Relaxed structures from a DFT study of Y on Al's site in Al2O3 (R-3c)

They can include metastable forms and reference structures, such as a clean host or a free molecule. Learned potentials proposed many of the starting structures, and made any amorphous part.

A periodic cell (Al75O114Y), relaxed in r2SCAN:
190
Lattice="4.7594 10.9914 -4.332 7.1392 -9.6175 -4.332 -11.8986 -1.3739 -4.332" pbc="T T T"
O -0.731 -1.488 -11.917
O 1.656 0.107 -11.908
O -0.914 1.367 -11.91
Al 0.008 -0.01 -11.077
Al 0.001 -2.75 -10.592
Al -2.338 1.388 -10.586
Al 2.379 1.375 -10.586
O -1.634 -5.394 -9.752
O -3.797 -4.16 -9.755
O -1.649 -2.863 -9.752
O 0.723 -1.268 -9.761
O -1.453 -0.011 -9.751
O 0.725 1.265 -9.753
O 0.922 -4.118 -9.745
O 3.112 -2.847 -9.729
O -4.046 -1.262 -9.738
O 5.484 -1.261 -9.732
O 3.304 0.002 -9.732
O -3.933 1.306 -9.727
O 5.488 1.259 -9.732
O 3.117 2.85 -9.729
O -1.632 2.874 -9.747
O -3.83 4.129 -9.742
O 0.931 4.122 -9.744
O -1.648 5.389 -9.741
Al -4.758 -5.515 -8.906
Al 0.005 -5.5 -8.907
Al -2.383 -1.384 -8.904
Al 2.361 -1.362 -8.915
Al 7.137 -1.395 -8.915
Al -4.744 2.759 -8.906
Al 0.006 2.751 -8.905
Al 4.778 2.757 -8.915
Al -2.378 6.878 -8.907
Al -4.753 -8.252 -8.417
Al -2.381 -4.133 -8.425
Al 2.375 -4.123 -8.427
Al -4.71 0.048 -8.39
Al -0.025 0.002 -8.437
Al 4.759 0 -8.423
Al 9.521 -0.002 -8.427
Al -2.377 4.132 -8.417
Al 2.38 4.125 -8.427
Al -4.756 8.241 -8.42
O -0.922 -9.619 -7.57
O -3.105 -8.36 -7.572
O -5.478 -6.772 -7.568
O -0.727 -6.761 -7.574
O -3.293 -5.506 -7.581
O 1.455 -5.493 -7.585
O -5.472 -4.256 -7.564
O -0.734 -4.24 -7.585
O 4.024 -4.244 -7.584
O 6.432 -2.662 -7.626
O -3.109 -2.642 -7.584
O 1.636 -2.641 -7.583
O -0.931 -1.38 -7.587
O 8.607 -1.384 -7.583
O -3.085 -0.105 -7.57
O 1.617 -0.118 -7.626
O -5.477 1.511 -7.564
O -0.738 1.495 -7.589
O 8.801 1.486 -7.584
O -3.296 2.764 -7.568
O 1.451 2.758 -7.584
O 6.227 2.78 -7.626
O -5.485 4.023 -7.581
O -0.728 4.021 -7.578
O 4.033 4.025 -7.583
O 8.801 4.013 -7.589
O -7.861 5.606 -7.585
O -3.108 5.614 -7.572
O 1.653 5.607 -7.585
O -5.681 6.873 -7.574
O -0.922 6.877 -7.576
O -3.108 8.134 -7.57
O 3.856 -1.355 -7.51
O -5.615 -1.329 -7.521
O 6.383 -0.104 -7.51
O 4.037 1.459 -7.51
Al -7.131 -6.878 -6.732
Al -2.377 -6.872 -6.74
Al 2.366 -6.872 -6.745
Al -0.034 -2.759 -6.741
Al 4.793 -2.81 -6.743
Al 9.545 -2.771 -6.741
Al -4.754 -2.744 -6.729
Al -7.146 1.378 -6.729
Al -2.378 1.386 -6.732
Al 2.308 1.375 -6.743
Al 7.175 1.435 -6.743
Al -4.76 5.5 -6.74
Al 0.003 5.508 -6.745
Al 4.765 5.53 -6.741
Al -2.381 9.618 -6.74
Al 2.38 -9.618 -6.254
Al -4.754 -5.498 -6.253
Al -0.003 -5.496 -6.26
Al 4.749 -5.54 -6.254
Al -7.14 -1.374 -6.291
Al 2.299 -1.419 -6.285
Al 7.218 -1.421 -6.285
Al -4.761 2.754 -6.253
Al -0.034 2.778 -6.254
Al 4.759 2.84 -6.285
Al -2.381 6.869 -6.254
Al 2.38 6.872 -6.26
Al -2.384 -1.37 -6.25
Al -9.521 2.743 -6.25
Al 7.143 6.871 -6.25
O 3.111 -8.13 -5.421
O 0.919 -6.863 -5.429
O 5.684 -6.894 -5.415
O -1.649 -5.61 -5.413
O 3.096 -5.606 -5.419
O 7.869 -5.618 -5.41
O 5.476 -4.117 -5.395
O -8.8 -4.022 -5.391
O -4.03 -4.013 -5.41
O 0.724 -4.01 -5.42
O -1.476 -2.758 -5.42
O -6.211 -2.743 -5.408
O 3.309 -2.736 -5.406
O 5.655 -1.775 -5.445
O -8.79 -1.494 -5.408
O -4.017 -1.487 -5.391
O 0.675 -1.502 -5.423
O -6.419 0.115 -5.408
O -1.662 0.115 -5.41
O 2.773 0.112 -5.445
O -8.603 1.387 -5.391
O -3.845 1.375 -5.409
O 0.834 1.437 -5.395
O 5.848 1.664 -5.445
O -6.409 2.639 -5.41
O -1.675 2.646 -5.415
O 3.114 2.624 -5.406
O -4.036 4.242 -5.412
O 0.735 4.243 -5.419
O 5.5 4.288 -5.423
O -1.459 5.492 -5.421
O 3.303 5.5 -5.42
O 0.735 6.757 -5.429
O 5.487 6.779 -5.42
O 3.104 8.354 -5.413
O 0.908 9.614 -5.398
Y 4.759 0 -4.902
Al 4.758 -8.25 -4.573
Al -2.387 -4.124 -4.575
Al 2.372 -4.115 -4.572
Al -9.514 -0.006 -4.575
Al -4.769 -0.002 -4.575
Al -0.019 0.008 -4.574
Al -2.386 4.126 -4.573
Al 2.388 4.125 -4.572
Al 4.759 8.25 -4.575
Al 2.393 -6.85 -4.105
Al 4.775 -2.816 -4.058
Al -4.76 -2.743 -4.088
Al -0.01 -2.742 -4.093
Al -7.144 1.371 -4.088
Al -2.391 1.372 -4.085
Al 2.312 1.394 -4.058
Al 0.01 5.474 -4.105
Al 4.768 5.501 -4.093
O 1.649 -5.375 -3.255
O -0.926 -4.114 -3.253
O 1.645 -2.857 -3.252
O -0.926 4.11 -3.257
O 3.841 4.125 -3.252
O 1.659 5.38 -3.255
O 3.831 -4.146 -3.238
O -3.113 -2.86 -3.242
O -5.491 -1.262 -3.238
O -0.743 -1.266 -3.249
O 4.035 -1.343 -3.189
O -3.309 -0.002 -3.24
O 1.429 -0.003 -3.232
O -5.496 1.259 -3.244
O -0.747 1.26 -3.236
O 3.957 1.299 -3.189
O -3.12 2.855 -3.246
O 1.632 2.877 -3.238
Al -2.385 -1.376 -2.408
Al 2.379 -1.381 -2.397
Al -0.012 2.745 -2.4
Al -0.006 -0.004 -1.921
O 0.918 -1.374 -1.079
O -1.657 -0.12 -1.08
O 0.731 1.48 -1.077

A periodic cell (Al75O114Y, charge +1, net moment 1 μB), relaxed in HSEsol:
190
Lattice="4.73 10.9236 -4.3021 7.0951 -9.5581 -4.3021 -11.8251 -1.3654 -4.3021" pbc="T T T"
O -0.727 -1.476 -11.834
O 1.651 0.109 -11.827
O -0.905 1.352 -11.843
Al 0.019 -0.014 -11.002
Al -2.29 1.374 -10.572
Al -0.002 -2.733 -10.518
Al 2.363 1.366 -10.515
O -1.627 -5.356 -9.681
O -3.776 -4.135 -9.682
O 0.916 -4.089 -9.675
O -1.644 -2.846 -9.686
O 3.09 -2.832 -9.665
O 0.711 -1.254 -9.691
O 5.447 -1.256 -9.671
O -4.024 -1.234 -9.686
O -1.463 0 -9.687
O 3.281 0.002 -9.662
O 5.453 1.245 -9.662
O 0.714 1.254 -9.688
O -1.648 2.835 -9.677
O 3.098 2.826 -9.654
O -3.815 4.111 -9.666
O 0.922 4.089 -9.675
O -1.64 5.345 -9.673
O -3.93 1.343 -9.536
Al 7.09 -1.401 -8.863
Al 4.754 2.742 -8.872
Al -4.734 -5.481 -8.839
Al 0.001 -5.46 -8.837
Al -2.363 -1.382 -8.846
Al 2.342 -1.36 -8.849
Al 0.004 2.729 -8.838
Al -4.769 2.827 -8.777
Al -2.362 6.836 -8.847
Al -4.717 -8.196 -8.365
Al -2.367 -4.109 -8.362
Al 2.36 -4.097 -8.364
Al -0.021 0.003 -8.374
Al 4.707 -0.015 -8.385
Al 9.471 -0.015 -8.379
Al -2.361 4.113 -8.36
Al 2.365 4.099 -8.37
Al -4.725 8.192 -8.368
Al -4.656 0.039 -8.247
O 6.392 -2.647 -7.568
O 1.615 -0.115 -7.567
O 6.207 2.75 -7.582
O -0.917 -9.56 -7.516
O -3.084 -8.31 -7.518
O -5.45 -6.734 -7.513
O -0.723 -6.717 -7.515
O -3.28 -5.472 -7.525
O 1.445 -5.458 -7.53
O -5.442 -4.229 -7.513
O -0.731 -4.214 -7.529
O 4.001 -4.221 -7.533
O -3.093 -2.618 -7.537
O 1.626 -2.622 -7.532
O -0.925 -1.371 -7.537
O 3.825 -1.353 -7.468
O 8.545 -1.37 -7.528
O -5.577 -1.316 -7.469
O -3.046 -0.1 -7.507
O 6.318 -0.136 -7.469
O -5.452 1.511 -7.49
O -0.727 1.487 -7.533
O 8.748 1.484 -7.523
O -3.283 2.741 -7.521
O 1.452 2.737 -7.527
O -5.471 4.011 -7.511
O -0.722 3.989 -7.531
O 4.022 4.005 -7.54
O 8.741 3.973 -7.52
O -7.819 5.584 -7.531
O -3.092 5.578 -7.52
O 1.646 5.572 -7.533
O -5.649 6.835 -7.523
O -0.919 6.83 -7.528
O -3.089 8.08 -7.523
O 4.049 1.44 -7.42
Al 7.117 1.327 -6.819
Al -7.095 -6.827 -6.685
Al -2.363 -6.829 -6.692
Al 2.355 -6.827 -6.702
Al 4.757 -2.79 -6.696
Al 9.483 -2.752 -6.69
Al -4.722 -2.737 -6.676
Al -0.029 -2.741 -6.695
Al -7.111 1.38 -6.663
Al -2.347 1.381 -6.666
Al 2.304 1.362 -6.686
Al -4.732 5.479 -6.683
Al 0.004 5.47 -6.7
Al 4.738 5.515 -6.697
Al -2.366 9.554 -6.702
Al 4.738 2.862 -6.268
Al 2.365 -9.561 -6.217
Al -4.725 -5.468 -6.21
Al -0.004 -5.46 -6.215
Al 4.724 -5.496 -6.215
Al -7.097 -1.362 -6.245
Al -2.36 -1.365 -6.201
Al 2.294 -1.411 -6.236
Al 7.17 -1.435 -6.236
Al -9.464 2.732 -6.204
Al -4.737 2.734 -6.173
Al -0.022 2.759 -6.21
Al -2.366 6.822 -6.215
Al 2.363 6.829 -6.22
Al 7.098 6.84 -6.213
O 3.094 -8.082 -5.384
O 0.921 -6.82 -5.392
O 5.651 -6.844 -5.379
O -1.641 -5.58 -5.374
O 3.083 -5.575 -5.378
O 7.818 -5.582 -5.372
O 5.443 -4.075 -5.361
O -8.739 -3.987 -5.365
O -4.006 -3.989 -5.374
O 0.72 -3.984 -5.381
O -6.171 -2.725 -5.377
O -1.463 -2.742 -5.382
O 3.29 -2.725 -5.374
O 5.601 -1.732 -5.405
O -8.733 -1.48 -5.377
O -3.991 -1.479 -5.358
O 0.675 -1.491 -5.386
O -6.379 0.116 -5.367
O -1.645 0.117 -5.368
O 2.788 0.104 -5.394
O -8.549 1.381 -5.354
O -3.815 1.363 -5.367
O 0.852 1.427 -5.355
O 5.963 1.741 -5.426
O -6.374 2.624 -5.358
O -1.659 2.629 -5.379
O 3.131 2.601 -5.365
O -4.009 4.215 -5.374
O 0.737 4.214 -5.382
O 5.463 4.275 -5.381
O -1.445 5.455 -5.386
O 3.284 5.466 -5.384
O 0.73 6.709 -5.392
O 5.452 6.741 -5.381
O 3.085 8.304 -5.376
O 0.9 9.558 -5.348
Y 4.77 0.068 -4.877
Al 4.735 -8.194 -4.573
Al -2.371 -4.1 -4.543
Al 2.359 -4.088 -4.543
Al -9.454 -0.005 -4.543
Al -4.738 -0.006 -4.538
Al -0.01 0.008 -4.54
Al -2.368 4.101 -4.54
Al 2.377 4.096 -4.536
Al 4.735 8.207 -4.543
Al 2.381 -6.801 -4.085
Al -4.73 -2.73 -4.06
Al -0.007 -2.722 -4.068
Al -7.1 1.364 -4.051
Al 0.011 5.436 -4.076
Al 4.711 5.486 -4.062
Al 4.741 -2.78 -4.038
Al -2.371 1.361 -4.049
Al 2.305 1.381 -4.024
O 1.642 -5.341 -3.231
O -0.923 -4.084 -3.231
O 3.806 -4.114 -3.217
O -3.094 -2.844 -3.219
O 1.639 -2.838 -3.232
O -5.454 -1.256 -3.216
O -0.733 -1.255 -3.226
O 4.017 -1.302 -3.197
O -3.289 -0.005 -3.215
O 1.423 0 -3.21
O -5.459 1.248 -3.218
O -0.737 1.252 -3.213
O 3.953 1.299 -3.177
O -3.097 2.838 -3.225
O 1.63 2.861 -3.218
O -0.92 4.084 -3.235
O 3.816 4.107 -3.225
O 1.65 5.348 -3.23
Al -2.366 -1.37 -2.396
Al 2.371 -1.366 -2.389
Al -0.007 2.729 -2.385
Al -0.002 -0.003 -1.909
O 0.918 -1.361 -1.072
O -1.648 -0.122 -1.073
O 0.727 1.475 -1.071

A periodic cell (Al75O114Y), relaxed in HSEsol:
190
Lattice="4.73 10.9236 -4.3021 7.0951 -9.5581 -4.3021 -11.8251 -1.3654 -4.3021" pbc="T T T"
O -0.726 -1.48 -11.835
O 1.647 0.108 -11.826
O -0.909 1.359 -11.829
Al 0.008 -0.009 -11
Al 0.001 -2.733 -10.52
Al -2.323 1.379 -10.514
Al 2.364 1.366 -10.514
O -1.624 -5.359 -9.685
O -3.773 -4.134 -9.688
O 0.918 -4.093 -9.678
O -1.64 -2.847 -9.685
O 3.092 -2.831 -9.663
O -4.022 -1.252 -9.671
O 0.719 -1.259 -9.693
O 5.45 -1.251 -9.665
O -1.443 -0.011 -9.684
O 3.285 0.002 -9.665
O 5.453 1.25 -9.665
O -3.91 1.295 -9.659
O 0.72 1.255 -9.685
O 3.096 2.833 -9.663
O -1.623 2.858 -9.68
O -3.805 4.103 -9.675
O 0.926 4.096 -9.677
O -1.639 5.355 -9.674
Al 2.348 -1.355 -8.852
Al 7.093 -1.384 -8.852
Al 4.746 2.739 -8.852
Al -4.729 -5.48 -8.844
Al 0.005 -5.466 -8.844
Al -2.368 -1.375 -8.842
Al -4.716 2.741 -8.844
Al 0.005 2.734 -8.843
Al -2.364 6.835 -8.845
Al -4.724 -8.2 -8.361
Al -2.366 -4.107 -8.368
Al 2.361 -4.098 -8.369
Al -0.024 0.001 -8.379
Al 4.729 0 -8.366
Al 9.463 -0.002 -8.369
Al -2.363 4.106 -8.361
Al 2.365 4.1 -8.369
Al -4.727 8.191 -8.363
Al -4.68 0.048 -8.333
O 6.392 -2.643 -7.572
O 1.609 -0.118 -7.572
O 6.187 2.761 -7.572
O -0.918 -9.56 -7.518
O -3.085 -8.31 -7.52
O -5.444 -6.729 -7.516
O -0.722 -6.718 -7.522
O -3.274 -5.471 -7.528
O 1.445 -5.459 -7.533
O -5.438 -4.231 -7.512
O -0.729 -4.215 -7.532
O 4 -4.219 -7.532
O -3.089 -2.624 -7.532
O 1.627 -2.624 -7.531
O -0.926 -1.371 -7.534
O 8.553 -1.375 -7.531
O -5.582 -1.32 -7.47
O 3.83 -1.346 -7.458
O -3.065 -0.106 -7.518
O 6.345 -0.105 -7.458
O -5.443 1.504 -7.512
O -0.732 1.487 -7.537
O 4.013 1.452 -7.458
O 8.748 1.478 -7.532
O -3.277 2.747 -7.516
O 1.44 2.741 -7.532
O -5.451 3.997 -7.528
O -0.723 3.995 -7.527
O 4.008 3.999 -7.531
O 8.747 3.987 -7.537
O -7.811 5.573 -7.532
O -3.088 5.58 -7.52
O 1.644 5.574 -7.533
O -5.648 6.831 -7.522
O -0.918 6.835 -7.524
O -3.089 8.082 -7.518
Al -7.088 -6.835 -6.685
Al -2.362 -6.83 -6.693
Al 2.352 -6.83 -6.697
Al 4.763 -2.793 -6.694
Al 9.485 -2.753 -6.694
Al -4.725 -2.727 -6.682
Al -0.033 -2.742 -6.694
Al -7.102 1.369 -6.682
Al -2.363 1.377 -6.685
Al 2.294 1.367 -6.694
Al 7.131 1.426 -6.694
Al -4.73 5.467 -6.693
Al 0.003 5.474 -6.697
Al 4.735 5.496 -6.694
Al -2.366 9.558 -6.692
Al 2.365 -9.558 -6.212
Al -4.725 -5.465 -6.211
Al -0.003 -5.462 -6.217
Al 4.72 -5.505 -6.212
Al -7.096 -1.365 -6.247
Al -2.369 -1.362 -6.208
Al 2.285 -1.41 -6.242
Al 7.173 -1.411 -6.242
Al -9.462 2.727 -6.208
Al -4.731 2.737 -6.211
Al -0.034 2.761 -6.212
Al 4.73 2.822 -6.242
Al -2.366 6.827 -6.212
Al 2.365 6.83 -6.217
Al 7.098 6.828 -6.208
O 3.091 -8.079 -5.383
O 5.65 -6.851 -5.378
O 0.914 -6.821 -5.391
O -1.64 -5.576 -5.376
O 3.076 -5.573 -5.382
O 7.819 -5.584 -5.373
O 5.441 -4.09 -5.357
O -8.746 -3.996 -5.355
O -4.006 -3.987 -5.373
O 0.719 -3.984 -5.383
O -6.172 -2.725 -5.371
O -1.465 -2.742 -5.383
O 3.29 -2.718 -5.369
O 5.619 -1.763 -5.404
O -8.736 -1.486 -5.371
O -3.992 -1.48 -5.355
O 0.67 -1.494 -5.386
O -6.38 0.115 -5.371
O -1.652 0.116 -5.373
O 2.757 0.111 -5.404
O -8.549 1.379 -5.355
O -3.819 1.366 -5.372
O 0.832 1.429 -5.357
O 5.811 1.653 -5.404
O -6.37 2.621 -5.373
O -1.665 2.628 -5.378
O 3.095 2.605 -5.369
O -4.011 4.216 -5.374
O 0.73 4.218 -5.382
O 5.465 4.262 -5.386
O -1.448 5.458 -5.383
O 3.284 5.465 -5.383
O 0.73 6.715 -5.39
O 5.452 6.736 -5.382
O 3.085 8.304 -5.376
O 0.904 9.556 -5.361
Y 4.729 0 -4.861
Al 4.729 -8.199 -4.541
Al -2.372 -4.099 -4.542
Al 2.357 -4.09 -4.54
Al -9.455 -0.006 -4.543
Al -4.739 -0.002 -4.543
Al -0.017 0.007 -4.542
Al -2.371 4.1 -4.541
Al 2.373 4.099 -4.54
Al 4.73 8.199 -4.542
Al 2.377 -6.808 -4.077
Al -4.731 -2.726 -4.061
Al -0.01 -2.725 -4.066
Al -7.1 1.363 -4.061
Al -2.376 1.363 -4.059
Al 0.01 5.441 -4.077
Al 4.739 5.467 -4.066
Al 4.746 -2.799 -4.031
Al 2.297 1.385 -4.031
O 1.639 -5.341 -3.232
O -0.922 -4.089 -3.23
O 3.805 -4.121 -3.216
O -3.093 -2.844 -3.22
O 1.636 -2.841 -3.23
O -5.456 -1.253 -3.216
O -0.737 -1.256 -3.226
O 4.012 -1.334 -3.168
O -3.29 -0.001 -3.218
O 1.418 -0.003 -3.21
O -5.461 1.25 -3.222
O -0.741 1.251 -3.214
O 3.933 1.288 -3.168
O -3.1 2.839 -3.224
O 1.623 2.861 -3.216
O -0.922 4.085 -3.235
O 3.816 4.099 -3.23
O 1.649 5.346 -3.232
Al -2.37 -1.367 -2.391
Al 2.364 -1.373 -2.38
Al -0.012 2.728 -2.382
Al -0.006 -0.003 -1.908
O 0.914 -1.365 -1.071
O -1.647 -0.12 -1.072
O 0.726 1.472 -1.07
